Relaxed structures from a DFT study of these cases:
- Sn on Ga's site near the interface of amorphous Al2O3 on amorphous InGa3Zn2O8
- Sn on Ga's site with added H near the interface of amorphous Al2O3 on amorphous InGa3Zn2O8

They can include metastable forms and reference structures, such as a clean host or a free molecule. Learned potentials proposed many of the starting structures, and made any amorphous part.

A periodic cell (Al52Ga29HIn10O158SnZn20, charge +2), relaxed in r2SCAN:
271
Lattice="11 0 0 0 11 0 0 0 25.3497" pbc="T T T"
Ga 8.352 3.892 0.227
O 7.851 9.384 0.22
O 0.266 9.902 0.273
In 2.508 3.908 0.426
Zn 7.536 0.334 0.714
Zn 3.592 0.694 0.679
O 5.602 7.192 0.727
Ga 9.569 9.099 0.917
Ga 5.538 5.238 0.961
Ga 3.418 7.335 1.005
O 5.783 3.207 1.21
O 3.677 5.466 1.175
O 8.923 5.453 1.171
In 10.957 6.189 1.243
O 1.497 7.723 1.203
O 8.97 2.82 1.62
O 2.976 2.304 1.679
Zn 10.919 2.872 1.685
O 3.267 10.117 1.719
O 0.352 0.988 1.753
Zn 1.419 9.708 1.891
O 8.957 10.561 2.132
O 6.253 0.379 2.193
O 0.756 4.472 2.334
O 9.838 7.803 2.317
Ga 6.022 2.122 2.628
O 5.997 5.521 2.807
Zn 8.276 6.432 2.753
O 3.91 7.828 2.776
Ga 10.266 0.393 3.134
O 7.233 8.013 3.125
Zn 8.67 3.734 3.244
Ga 5.598 7.298 3.326
Ga 3.821 9.895 3.434
Ga 2.796 2.032 3.457
In 7.256 10.028 3.463
O 0.344 9.842 3.588
O 4.622 2.577 3.867
Zn 4.725 4.606 3.876
O 0.904 6.726 3.895
Ga 10.673 8.09 3.948
O 7.255 2.516 3.953
O 2.837 0.369 4.136
Ga 1.227 4.827 4.082
O 10.005 1.859 4.277
O 8.731 5.279 4.308
Zn 2.754 7.152 4.284
O 5.378 9.802 4.396
O 1.729 2.965 4.592
O 3.079 5.231 4.696
O 8.605 10.718 4.927
O 2.889 8.928 5.011
Zn 1.552 10.371 5.104
Ga 8.305 1.569 5.187
O 5.127 7.251 5.164
Ga 5.479 2.515 5.552
O 5.884 4.322 5.627
O 10.01 8.034 5.638
Zn 10.73 2.897 5.829
O 0.5 4.713 5.842
Ga 4.542 8.875 5.932
O 6.647 1.222 6.127
In 7.814 5.013 6.188
Zn 4.782 5.88 6.399
O 8.765 2.908 6.493
In 2.443 3.897 6.518
Zn 10.703 6.347 6.54
O 4.048 2.479 6.744
In 9.098 9.615 6.667
O 0.514 10.324 6.682
O 4.472 10.458 6.969
O 7.056 9.226 7.171
Ga 6.241 10.854 7.308
O 0.972 2.483 7.446
O 9.147 5.825 7.516
O 1.261 7.062 7.481
Zn 1.514 0.605 7.726
O 6.317 6.056 7.657
Ga 0.808 8.767 7.737
O 3.637 5.132 7.78
O 4.119 8.057 7.767
O 8.909 0.296 8.046
In 8.02 2.203 8.436
Ga 4.427 1.939 8.452
O 10.069 8.86 8.483
In 6.102 7.895 8.635
O 6.106 1.157 8.691
Zn 2.787 6.715 8.684
Ga 3.8 9.808 8.656
O 3.126 0.757 8.889
Ga 5.43 4.855 8.917
O 1.969 9.562 8.877
O 7.102 3.984 9.034
Ga 0.382 2.752 9.2
Zn 8.784 5.012 9.176
O 9.651 3.218 9.551
O 5.403 9.7 9.618
O 0.262 0.923 9.739
O 4.491 3.323 9.654
Ga 9.634 10.948 9.732
O 1.577 3.996 9.884
O 4.977 6.341 9.994
O 7.691 8.005 10.047
Ga 9.556 8.004 9.999
Zn 1.888 0.031 10.353
Zn 6.289 0.21 10.513
O 9.777 6.25 10.515
O 8.223 0.946 10.555
O 1.894 6.931 10.582
Ga 3.095 3.395 10.834
H 7.233 7.853 10.902
O 10.038 9.549 10.986
In 0.616 5.378 11.215
O 2.979 9.782 11.293
O 2.486 1.775 11.509
In 9.183 2.474 11.69
Ga 4.723 6.324 11.794
Ga 2.266 8.226 11.857
O 3.69 4.688 12.045
Zn 8.366 6.159 12.03
O 5.358 0.966 12.063
O 10.971 3.492 12.12
O 8.209 4.308 12.19
O 6.449 6.981 12.308
Zn 3.675 0.167 12.461
O 10.344 0.897 12.82
Ga 1.094 1.545 12.764
Ga 10.175 9.371 12.838
O 3.68 7.451 12.864
O 8.876 7.9 12.893
O 0.785 8.378 13.088
O 0.451 5.693 13.311
Ga 6.214 1.776 13.428
O 2 0.052 13.478
O 8.068 2.007 13.659
O 6.025 3.6 13.735
Zn 4.12 4.044 13.772
Sn 7.121 8.233 13.796
Al 7.843 3.986 13.887
Al 0.148 4.055 13.914
O 6.689 10.129 13.853
O 1.389 2.777 14.035
Al 0.652 7.082 14.343
O 9.711 10.008 14.497
Ga 9.47 0.918 14.639
O 9.518 3.945 14.646
O 7.53 5.643 14.729
Al 3.766 7.464 14.689
O 4.23 5.668 14.986
O 5.701 7.561 15.077
O 3.398 9.234 15.078
Al 2.066 10.46 15.11
O 5.556 1.341 15.161
O 2.136 6.784 15.191
Al 6.533 10.876 15.441
O 3.342 3.407 15.517
O 10.315 7.286 15.482
Al 5.894 5.719 15.624
Al 1.542 2.492 15.813
O 0.872 4.301 15.813
Al 2.571 5.121 15.842
O 10.599 1.878 15.896
Al 8.741 6.462 15.855
O 8.1 8.214 15.86
O 8.142 0.325 16.008
O 2.368 0.933 16.032
Al 10.001 9.027 16.025
O 0.747 9.646 16.013
Al 4.836 2.673 16.189
Al 9.843 3.504 16.42
O 5.881 4.104 16.493
O 5.751 9.771 16.516
Al 4.09 9.329 16.721
Al 6.457 8.143 16.824
O 8.148 2.82 16.997
O 9.033 5.112 16.954
O 6.809 6.342 17.139
O 4.26 7.645 17.133
Al 7.376 4.357 17.43
Al 8.059 1.176 17.562
O 2.688 5.31 17.585
O 2.975 10.186 17.64
O 4.407 1.94 17.686
Al 1.242 9.626 17.747
O 1.658 2.574 17.752
Al 2.788 1.015 17.921
O 10.237 9.118 18.013
O 10.42 3.444 18.199
Al 2.992 6.969 18.176
O 1.508 7.948 18.186
O 6.609 0.569 18.34
Al 1.339 4.327 18.366
O 9.476 0.813 18.527
Al 0.037 1.792 18.547
O 6.968 8.506 18.473
O 1.002 0.206 18.561
O 0.24 5.701 18.553
Al 10.886 7.4 18.927
Al 9.59 5.032 18.958
Al 7.371 6.808 18.977
O 9.123 6.855 19.016
O 7.615 4.785 19.117
Al 5.225 1.532 19.241
Al 9.561 10.228 19.346
Al 6.471 10.027 19.433
O 4.814 9.33 19.647
O 3.487 0.913 19.676
O 3.541 6.785 19.811
O 6.066 2.893 20.134
O 1.992 4.24 20.083
O 6.042 6.422 20.083
O 0.596 1.89 20.244
O 8.074 10.075 20.23
Al 1.104 0.138 20.474
O 5.809 0.442 20.639
Al 6.218 4.682 20.56
O 0.302 7.473 20.646
O 2.202 9.72 20.573
O 9.889 4.706 20.678
Al 5 7.819 20.654
Al 3.877 10.444 20.693
O 10.566 10.287 20.753
Al 3.034 5.487 20.864
Al 1.401 3.023 21.264
O 4.464 4.585 21.403
Al 6.67 1.796 21.504
Al 1.825 8.145 21.54
Al 0.141 5.824 21.559
O 6.371 8.588 21.567
O 3.69 8.214 21.893
Al 7.712 9.581 21.906
O 8.347 2.351 21.972
O 7.274 4.884 22.038
O 1.892 6.251 21.959
Al 8.958 4.215 22.149
O 1.108 0.393 22.265
O 2.776 2.441 22.264
O 0.504 3.984 22.402
O 4.007 10.927 22.491
Al 10.725 10.175 22.591
Al 4.216 3.381 22.681
O 9.197 9.061 22.723
O 7.197 0.116 22.849
O 9.859 6.037 22.767
O 5.71 2.452 22.852
O 0.906 8.82 23.034
Al 2.572 0.815 23.053
O 5.078 6.396 23.414
Al 8.545 1.382 23.474
Al 6.652 5.772 23.452
Al 4.283 7.913 23.5
Al 5.464 10.815 23.539
Al 9.321 7.475 23.555
O 10.041 0.487 23.868
O 9.322 3.764 23.945
O 7.651 7.119 24.046
Al 0.086 3.974 24.08
O 5.464 9.145 24.134
O 4.103 3.493 24.436
O 2.951 8.017 24.647
O 2.151 0.554 24.704
Al 5.761 2.609 24.778
O 6.688 4.583 24.827
Al 1.122 8.387 24.786
O 5.179 0.873 24.918
O 7.586 1.931 24.874
O 0.961 5.179 25.005
O 10.334 7.703 24.994
O 0.562 2.605 25.089
Al 6.647 8.201 25.072
Al 0.443 0.759 25.23

A periodic cell (Al52Ga29HIn10O158SnZn20, charge +2), relaxed in r2SCAN:
271
Lattice="11 0 0 0 11 0 0 0 25.3497" pbc="T T T"
Ga 8.351 3.9 0.231
O 7.861 9.378 0.221
O 0.271 9.903 0.285
In 2.503 3.908 0.442
Zn 7.559 0.327 0.706
Zn 3.587 0.684 0.68
O 5.591 7.201 0.707
Ga 9.578 9.088 0.93
Ga 5.534 5.236 0.952
Ga 3.434 7.346 0.998
O 8.941 5.463 1.15
O 5.785 3.196 1.207
O 3.678 5.473 1.167
In 10.976 6.189 1.239
O 1.511 7.726 1.192
O 8.967 2.822 1.618
O 2.981 2.294 1.678
Zn 10.914 2.867 1.701
O 3.28 10.113 1.732
O 0.359 0.986 1.77
Zn 1.433 9.7 1.902
O 8.982 10.553 2.134
O 6.269 0.352 2.175
O 0.78 4.467 2.322
O 9.868 7.793 2.335
Ga 6.037 2.094 2.612
O 6.017 5.514 2.785
Zn 8.301 6.412 2.753
O 3.935 7.832 2.774
O 7.26 8.006 3.093
Ga 10.286 0.372 3.159
Zn 8.669 3.698 3.265
Ga 5.626 7.29 3.31
Ga 3.854 9.877 3.444
Ga 2.814 2.007 3.456
In 7.29 10.019 3.46
O 0.374 9.826 3.613
O 4.643 2.547 3.857
O 7.271 2.457 3.949
Zn 4.775 4.574 3.872
O 0.968 6.726 3.874
Ga 10.715 8.061 3.967
Ga 1.268 4.83 4.067
O 2.863 0.347 4.15
O 10.018 1.859 4.278
O 8.746 5.256 4.304
Zn 2.814 7.14 4.304
O 5.421 9.793 4.396
O 1.748 2.957 4.577
O 3.123 5.212 4.68
O 8.669 10.687 4.921
O 5.181 7.234 5.148
O 2.958 8.907 5.051
Zn 1.6 10.323 5.125
Ga 8.332 1.537 5.206
Ga 5.519 2.465 5.534
O 5.936 4.273 5.604
O 10.091 8.002 5.674
Zn 10.738 2.924 5.813
O 0.544 4.725 5.829
Ga 4.638 8.865 5.948
O 6.681 1.171 6.123
In 7.862 4.992 6.206
Zn 4.862 5.843 6.368
O 8.782 2.894 6.494
In 2.476 3.872 6.491
Zn 10.752 6.315 6.631
O 4.071 2.437 6.716
In 9.164 9.592 6.674
O 0.599 10.294 6.733
O 4.579 10.439 7.004
O 7.141 9.174 7.207
O 0.972 2.484 7.416
Ga 6.36 10.824 7.366
O 9.202 5.736 7.558
O 6.354 5.993 7.647
O 1.3 7.036 7.596
Zn 1.558 0.64 7.699
O 3.695 5.083 7.733
O 4.265 8.036 7.77
Ga 0.867 8.757 7.82
O 8.863 0.297 8.029
Ga 4.461 1.891 8.415
In 8.055 2.261 8.468
O 10.116 8.908 8.529
Zn 2.95 6.727 8.601
O 6.145 1.16 8.701
In 6.253 7.827 8.713
Ga 3.905 9.762 8.67
O 3.152 0.712 8.863
Ga 5.429 4.807 8.908
O 2.09 9.437 8.968
O 7.09 3.978 9.135
Ga 0.34 2.755 9.158
Zn 8.567 5.284 9.31
O 4.496 3.26 9.65
O 9.649 3.265 9.572
O 5.524 9.668 9.645
O 0.268 0.892 9.682
Ga 9.621 10.943 9.707
O 1.623 3.927 9.812
O 4.911 6.279 9.953
O 7.818 7.241 9.979
Ga 9.497 7.95 9.974
Zn 1.913 0.004 10.313
Zn 6.319 0.242 10.536
O 8.237 0.992 10.543
O 10.193 6.327 10.546
Ga 3.087 3.267 10.79
O 2.317 6.884 10.789
O 9.846 9.541 10.991
In 0.9 5.33 11.213
O 3.031 9.829 11.338
H 6.704 7.059 11.437
O 2.455 1.701 11.502
Ga 4.156 6.375 11.605
In 9.197 2.548 11.652
O 3.412 4.632 12.049
Ga 2.256 8.366 12.006
O 5.343 1.01 12.057
O 0.037 3.493 12.118
O 8.319 4.449 12.186
O 6.116 7.099 12.23
Zn 9.202 6.107 12.259
Zn 3.665 0.221 12.513
O 10.305 0.893 12.796
Ga 1.055 1.541 12.759
Ga 10.093 9.447 12.83
O 8.845 7.89 12.944
O 3.587 7.486 13.002
O 0.701 8.412 13.081
O 0.229 5.747 13.278
Ga 6.207 1.842 13.4
O 1.957 0.046 13.491
O 8.053 2.071 13.612
O 6.018 3.673 13.65
Zn 4.131 4.125 13.747
Sn 7.025 8.192 13.683
Al 7.826 4.075 13.836
O 6.673 10.103 13.82
Al 0.127 4.057 13.925
O 1.359 2.761 14.039
Al 0.601 7.106 14.341
O 9.684 10.046 14.508
Ga 9.427 0.951 14.626
O 9.483 3.968 14.644
O 7.511 5.715 14.71
Al 3.729 7.488 14.823
O 4.213 5.687 15.015
O 5.534 1.373 15.118
O 5.716 7.591 15.087
O 3.374 9.284 15.099
Al 2.033 10.48 15.131
O 2.074 6.754 15.169
Al 6.492 10.882 15.39
O 3.324 3.422 15.495
O 10.3 7.3 15.5
Al 5.88 5.762 15.636
Al 1.51 2.503 15.811
O 0.845 4.316 15.769
Al 2.544 5.113 15.835
O 10.559 1.898 15.887
Al 8.723 6.499 15.867
O 8.143 8.261 15.92
O 8.083 0.366 15.978
O 2.342 0.954 16.041
Al 9.96 9.044 16.031
O 0.712 9.661 16.024
Al 4.81 2.689 16.175
Al 9.791 3.51 16.417
O 5.873 4.121 16.462
O 5.735 9.788 16.508
Al 4.072 9.355 16.747
Al 6.549 8.214 16.803
O 8.99 5.126 16.948
O 8.117 2.825 17.013
O 4.095 7.629 17.003
O 6.775 6.385 17.144
Al 7.347 4.36 17.431
Al 8.013 1.175 17.558
O 2.633 5.301 17.577
O 4.391 1.953 17.675
O 1.624 2.593 17.745
O 2.939 10.206 17.651
Al 1.206 9.643 17.757
Al 2.761 1.036 17.921
O 10.21 9.139 18.032
Al 2.915 6.967 18.15
O 10.395 3.466 18.191
O 1.456 7.965 18.199
O 6.581 0.565 18.361
Al 1.294 4.336 18.378
O 9.451 0.832 18.506
Al 0.006 1.81 18.545
O 6.935 8.523 18.492
O 0.971 0.226 18.566
O 0.206 5.721 18.561
Al 10.841 7.423 18.94
Al 9.557 5.05 18.961
Al 7.332 6.819 18.979
O 9.084 6.867 19.019
O 7.579 4.799 19.115
Al 5.207 1.535 19.235
Al 9.549 10.261 19.348
Al 6.441 10.013 19.498
O 4.75 9.345 19.598
O 3.456 0.939 19.672
O 3.518 6.787 19.77
O 6.052 2.892 20.135
O 1.97 4.249 20.083
O 6.013 6.43 20.095
O 0.57 1.911 20.242
O 8.071 10.134 20.236
Al 1.084 0.16 20.476
O 5.761 0.443 20.649
Al 6.195 4.685 20.564
Al 4.957 7.835 20.61
O 2.177 9.737 20.577
O 9.867 4.715 20.676
O 0.266 7.488 20.657
Al 3.853 10.464 20.682
Al 3.019 5.5 20.848
O 10.55 10.308 20.759
Al 1.388 3.031 21.267
O 4.442 4.59 21.395
O 6.35 8.676 21.448
Al 6.655 1.792 21.507
Al 1.8 8.161 21.537
Al 0.123 5.83 21.56
O 1.877 6.265 21.943
O 3.676 8.212 21.872
Al 7.711 9.608 21.899
O 8.335 2.358 21.964
O 7.262 4.885 22.036
Al 8.945 4.214 22.148
O 1.091 0.418 22.267
O 2.763 2.452 22.27
O 0.488 3.993 22.4
O 3.981 10.927 22.49
Al 10.713 10.192 22.596
Al 4.204 3.392 22.685
O 9.184 9.068 22.721
O 7.185 0.136 22.838
O 9.847 6.037 22.775
O 5.697 2.459 22.852
O 0.897 8.837 23.035
Al 2.558 0.825 23.057
O 5.077 6.404 23.385
Al 8.546 1.407 23.476
Al 6.646 5.774 23.45
Al 4.276 7.917 23.481
Al 5.45 10.824 23.524
Al 9.318 7.483 23.558
O 10.029 0.491 23.877
O 9.313 3.745 23.94
O 7.641 7.132 24.027
Al 0.08 3.968 24.082
O 5.48 9.144 24.089
O 4.099 3.501 24.441
O 2.957 8.034 24.637
O 2.143 0.553 24.708
Al 5.75 2.601 24.779
O 6.687 4.594 24.829
Al 1.126 8.401 24.786
O 5.163 0.869 24.908
O 7.575 1.93 24.875
O 0.964 5.176 24.995
O 10.335 7.709 24.995
O 0.553 2.603 25.098
Al 6.646 8.211 25.063
Al 0.439 0.758 25.247

A periodic cell (Al52Ga29HIn10O158SnZn20), relaxed in r2SCAN:
271
Lattice="11 0 0 0 11 0 0 0 25.3497" pbc="T T T"
Ga 8.368 3.906 0.239
O 7.876 9.383 0.234
O 0.289 9.916 0.292
In 2.515 3.907 0.439
Zn 7.583 0.34 0.714
Zn 3.618 0.681 0.682
O 5.637 7.197 0.77
Ga 9.592 9.091 0.936
Ga 5.545 5.231 0.959
Ga 3.426 7.342 1.004
O 5.796 3.185 1.212
O 3.688 5.475 1.157
O 8.954 5.462 1.167
In 10.981 6.195 1.244
O 1.511 7.733 1.199
O 8.969 2.816 1.626
O 2.995 2.293 1.674
Zn 10.913 2.877 1.698
O 3.288 10.111 1.726
O 0.364 0.998 1.776
Zn 1.439 9.711 1.913
O 8.989 10.557 2.144
O 6.273 0.337 2.162
O 0.788 4.468 2.311
O 9.867 7.794 2.333
Ga 6.025 2.075 2.618
O 6.009 5.484 2.799
Zn 8.308 6.382 2.785
O 3.925 7.823 2.769
O 7.27 7.982 3.122
Ga 10.291 0.38 3.169
Zn 8.668 3.635 3.305
Ga 5.622 7.272 3.282
Ga 2.805 1.997 3.45
Ga 3.841 9.859 3.447
In 7.288 10.002 3.458
O 0.371 9.827 3.612
O 4.634 2.513 3.862
Zn 4.774 4.549 3.899
O 0.959 6.721 3.867
O 7.255 2.404 3.963
Ga 10.71 8.063 3.968
O 2.837 0.333 4.13
Ga 1.26 4.817 4.062
O 9.978 1.848 4.293
O 8.706 5.207 4.322
Zn 2.812 7.128 4.318
O 5.418 9.781 4.378
O 1.729 2.943 4.557
O 3.103 5.196 4.656
O 8.646 10.654 4.943
O 2.96 8.906 5.031
O 5.154 7.212 5.12
Zn 1.601 10.317 5.147
Ga 8.287 1.488 5.246
Ga 5.476 2.409 5.563
O 5.888 4.224 5.621
O 10.03 7.967 5.644
Zn 10.667 2.922 5.845
O 0.504 4.698 5.805
Ga 4.655 8.854 5.948
O 6.643 1.127 6.168
In 7.787 4.966 6.226
Zn 4.793 5.85 6.366
O 8.736 2.843 6.525
In 2.42 3.836 6.496
Zn 10.72 6.295 6.615
O 4.007 2.396 6.705
In 9.072 9.518 6.692
O 0.533 10.251 6.703
O 4.532 10.45 6.971
O 7.036 9.108 7.17
O 0.908 2.453 7.409
O 9.166 5.704 7.518
O 1.309 7.006 7.513
Ga 6.307 10.779 7.461
O 6.293 5.99 7.627
Zn 1.438 0.59 7.727
O 3.635 5.054 7.69
O 4.205 8.034 7.726
Ga 0.812 8.703 7.787
O 8.718 0.197 8.099
Ga 4.373 1.887 8.422
In 7.975 2.216 8.502
O 10.06 8.794 8.467
Ga 3.819 9.76 8.615
O 6.063 1.181 8.727
Zn 2.903 6.684 8.658
O 3.072 0.692 8.844
In 6.152 7.791 8.755
Ga 5.382 4.806 8.904
O 2.012 9.424 8.934
O 7.064 3.996 9.105
Ga 0.302 2.719 9.173
Zn 8.722 5.123 9.292
O 5.481 9.718 9.537
O 0.185 0.839 9.633
O 9.598 3.209 9.553
O 4.413 3.27 9.635
O 1.545 3.926 9.79
Ga 9.515 10.929 9.791
O 4.728 6.303 9.858
Ga 9.449 7.891 9.947
O 7.719 7.286 10.037
Zn 1.831 10.971 10.32
O 10.056 6.227 10.386
Zn 6.214 0.258 10.566
O 8.158 1.006 10.586
O 2.218 6.818 10.732
Ga 2.988 3.252 10.788
O 9.78 9.475 10.977
In 0.716 5.345 11.205
O 2.973 9.799 11.306
O 2.358 1.659 11.448
Ga 4.116 6.204 11.62
In 9.147 2.573 11.703
Zn 7.841 6.304 11.831
Ga 2.213 8.297 11.922
O 5.258 1.025 12.068
O 0.006 3.493 12.087
O 3.339 4.522 12.075
O 8.242 4.433 12.188
O 5.88 5.931 12.297
Zn 3.602 0.199 12.491
H 5.989 4.982 12.515
O 10.267 1.015 12.8
Ga 1.024 1.542 12.777
Ga 9.861 9.124 12.841
O 3.563 7.467 12.936
O 8.438 7.909 12.918
O 0.635 8.335 12.979
Sn 6.438 8.741 13.096
O 0.635 5.653 13.293
O 1.933 0.052 13.5
Ga 6.253 1.626 13.5
O 6.006 3.536 13.613
O 8.083 2.104 13.712
Zn 4.139 4.043 13.765
Al 7.852 4.015 13.873
Al 0.176 4.061 13.866
O 6.759 10.615 13.931
O 1.393 2.772 14.042
Al 0.717 7.073 14.269
O 9.719 10.035 14.433
Ga 9.462 0.948 14.618
O 9.563 4.03 14.615
O 7.51 5.581 14.776
Al 3.788 7.508 14.774
O 4.226 5.702 14.97
O 5.767 7.684 15.009
O 3.395 9.318 15.067
Al 2.033 10.498 15.14
O 2.128 6.839 15.239
O 5.574 1.484 15.309
O 10.348 7.317 15.307
O 3.312 3.458 15.542
Al 6.567 0.048 15.609
Al 5.897 5.852 15.571
Al 8.778 6.532 15.694
Al 1.529 2.526 15.824
O 0.859 4.324 15.848
Al 2.568 5.164 15.84
O 10.6 1.933 15.906
Al 9.976 9.032 15.939
O 0.708 9.691 16.048
O 8.227 0.386 16.096
O 2.355 0.968 16.058
O 8.312 8.257 16.089
Al 4.816 2.797 16.253
Al 9.893 3.616 16.388
O 5.856 4.212 16.494
O 5.762 9.826 16.522
Al 6.638 8.254 16.695
Al 4.097 9.367 16.71
O 9.071 5.245 16.922
O 8.178 2.94 16.978
O 4.121 7.659 17.004
O 6.762 6.436 17.133
Al 7.393 4.501 17.34
Al 8.117 1.314 17.591
O 2.659 5.337 17.592
O 4.372 2.039 17.739
O 2.98 10.217 17.659
O 1.648 2.61 17.777
Al 1.215 9.663 17.78
Al 2.779 1.054 17.933
Al 2.955 7.005 18.146
O 10.297 9.176 18.143
O 10.437 3.526 18.203
O 1.498 7.994 18.231
O 6.626 0.672 18.309
Al 1.298 4.381 18.355
O 6.939 8.593 18.437
O 1.015 0.26 18.592
O 9.483 0.906 18.607
Al 0.052 1.862 18.558
O 0.231 5.78 18.609
Al 7.352 6.899 18.911
Al 9.566 5.115 18.951
Al 10.854 7.489 18.964
O 7.61 4.844 19.069
O 9.097 6.922 19.085
Al 5.224 1.61 19.25
Al 6.482 10.109 19.369
Al 9.566 10.291 19.381
O 3.493 0.954 19.703
O 4.843 9.391 19.681
O 3.561 6.834 19.777
O 6.078 2.964 20.142
O 1.997 4.281 20.077
O 6.07 6.493 20.08
O 8.057 10.093 20.233
O 0.602 1.94 20.268
Al 1.102 0.19 20.493
Al 6.261 4.754 20.52
O 5.846 0.516 20.625
O 2.2 9.761 20.601
O 9.88 4.741 20.676
O 0.283 7.54 20.689
Al 5.016 7.865 20.652
Al 3.872 10.487 20.694
Al 3.046 5.535 20.828
O 10.55 10.368 20.802
Al 1.424 3.073 21.265
O 4.478 4.65 21.401
Al 6.679 1.87 21.493
Al 0.137 5.867 21.535
Al 1.826 8.178 21.546
O 6.348 8.596 21.663
O 1.895 6.277 21.934
O 3.693 8.217 21.899
Al 7.709 9.589 21.904
O 8.359 2.374 21.986
O 7.289 4.917 22.036
Al 8.979 4.25 22.156
O 1.129 0.433 22.29
O 2.798 2.488 22.273
O 0.501 4.005 22.405
O 4.027 10.952 22.492
Al 10.736 10.208 22.611
Al 4.236 3.443 22.68
O 9.202 9.081 22.73
O 9.873 6.061 22.773
O 7.211 0.116 22.87
O 5.727 2.503 22.855
Al 2.599 0.857 23.062
O 0.921 8.856 23.052
Al 8.543 1.376 23.47
Al 6.667 5.786 23.46
O 5.09 6.404 23.477
Al 4.303 7.928 23.5
Al 5.484 10.812 23.538
Al 9.331 7.497 23.559
O 10.048 0.5 23.889
O 9.331 3.799 23.957
Al 0.097 3.991 24.083
O 7.667 7.126 24.065
O 5.462 9.159 24.181
O 4.117 3.517 24.442
O 2.967 8.03 24.648
O 2.169 0.58 24.712
Al 5.771 2.617 24.775
O 6.702 4.588 24.837
Al 1.139 8.408 24.793
O 5.181 0.889 24.898
O 7.6 1.934 24.874
O 0.983 5.191 25.001
O 10.35 7.72 24.999
O 0.563 2.618 25.1
Al 6.661 8.206 25.093
Al 0.461 0.771 25.247
